Relaxed structures: I4/mcm CoSn2(101) on P63/mmc Ru(10-11)

2 cells of CoSn2(101) on 4 of Ru(10-11), with [11-1] along [2-1-1-3]; the film is strained by +4.8% and −4.0% in the plane and +0.7% along its normal. The learned potential PET-MAD placed the film on the substrate, for up to three pairs of terminations. DFT then relaxed up to 6 Å on each side of the interface, with the rest of the substrate held and the rest of the film rigid, and the same atoms of each slab alone.

The interface (12 Co, 48 Ru and 24 Sn atoms), relaxed in r2SCAN+rVV10:
84
Lattice="1.3496 4.8653 0 -9.4471 4.8653 0 0 0 38.4" pbc="T T F"
Ru -8.099 4.692 7.676
Ru -5.4 4.692 7.676
Ru -2.7 4.692 7.676
Ru -0.001 4.692 7.676
Ru -4.049 2.472 7.96
Ru -1.35 2.472 7.96
Ru -8.098 7.337 7.96
Ru -5.398 7.337 7.96
Ru -0.002 0.918 9.632
Ru -6.75 5.783 9.632
Ru -4.051 5.783 9.632
Ru -1.352 5.783 9.632
Ru -5.399 3.544 9.936
Ru -2.7 3.544 9.936
Ru 0 3.544 9.936
Ru -6.748 8.409 9.936
Ru -1.35 2.057 11.686
Ru -8.098 6.922 11.686
Ru -5.399 6.922 11.686
Ru -2.7 6.922 11.686
Ru -6.748 4.677 12.022
Ru -4.049 4.677 12.022
Ru -1.35 4.677 12.022
Ru -8.098 9.542 12.022
Ru -5.393 3.186 13.708
Ru -2.693 3.184 13.727
Ru 0.005 3.183 13.723
Ru -6.749 8.058 13.721
Ru -5.393 5.807 14.038
Ru -1.349 0.932 14.062
Ru -8.098 5.802 14.059
Ru -2.69 5.789 14.064
Ru -6.736 4.343 15.744
Ru -4.061 4.324 15.773
Ru -1.337 4.337 15.809
Ru -8.085 9.222 15.788
Ru -2.678 2.075 16.134
Ru 0.003 2.086 16.147
Ru -6.72 6.936 16.13
Ru -4.04 6.936 16.085
Ru -8.067 5.427 17.802
Ru -5.37 5.449 17.821
Ru -2.733 5.386 17.766
Ru 0.022 5.404 17.824
Ru -5.356 8.034 18.008
Ru -4.054 3.147 18.074
Ru -8.101 8.07 18.089
Ru -1.318 3.215 18.173
Sn -1.558 6.322 19.897
Co -4.273 6.835 19.997
Sn 0.198 1.757 20.112
Co 0.207 4.351 20.247
Sn -6.544 8.706 20.157
Sn -4.586 4.363 20.358
Sn -1.857 3.698 21.803
Sn -6.584 6.116 21.891
Co -1.939 1.142 22.265
Co -6.518 3.529 22.258
Sn -3.227 6.633 22.483
Sn -8.069 9.12 22.63
Sn 0.068 2.026 23.949
Sn -4.617 4.432 23.936
Co -2.582 2.666 24.287
Co -7.399 5.091 24.273
Sn -1.326 4.949 24.613
Sn -6.01 7.369 24.616
Sn -3.368 6.785 26.015
Sn -8.091 9.218 26.015
Co -3.382 4.175 26.319
Co -8.105 6.607 26.319
Sn -1.365 2.398 26.704
Sn -6.088 4.831 26.704
Sn -1.444 5.059 28.028
Sn -6.168 7.492 28.028
Co 0.626 3.283 28.32
Co -4.098 5.716 28.32
Sn -4.098 3.189 28.818
Sn -8.821 5.621 28.818
Co -0.209 4.821 30.21
Co -4.933 7.253 30.21
Sn -1.298 2.53 30.36
Sn -6.021 4.963 30.36
Sn -2.708 5.762 30.766
Sn -7.431 8.195 30.766

The strained slab of I4/mcm CoSn2(101) alone (12 Co and 24 Sn atoms), relaxed in r2SCAN+rVV10:
36
Lattice="1.3496 4.8653 0 -9.4471 4.8653 0 0 0 24" pbc="T T F"
Sn -1.958 5.934 6.525
Sn -6.681 8.367 6.525
Sn -0.006 1.842 6.964
Sn -4.73 4.275 6.963
Co 0.243 4.421 7.063
Co -4.481 6.854 7.063
Sn -1.931 3.649 8.457
Sn -6.654 6.082 8.456
Co -1.939 1.126 8.97
Co -6.664 3.559 8.97
Sn -3.24 6.663 9.25
Sn -7.964 9.096 9.25
Sn 0.053 2.036 10.607
Sn -4.67 4.468 10.606
Co -2.649 2.674 10.961
Co -7.373 5.106 10.961
Sn -1.332 4.936 11.275
Sn -6.056 7.368 11.275
Sn -3.385 6.797 12.691
Sn -8.108 9.23 12.691
Co -3.398 4.187 12.995
Co -8.122 6.619 12.995
Sn -1.381 2.41 13.38
Sn -6.105 4.843 13.38
Sn -1.461 5.071 14.705
Sn -6.185 7.504 14.705
Co 0.609 3.295 14.997
Co -4.114 5.728 14.997
Sn -4.115 3.201 15.494
Sn -8.838 5.633 15.494
Co -0.226 4.833 16.887
Co -4.949 7.265 16.887
Sn -1.314 2.542 17.036
Sn -6.038 4.975 17.036
Sn -2.724 5.774 17.442
Sn -7.448 8.207 17.442
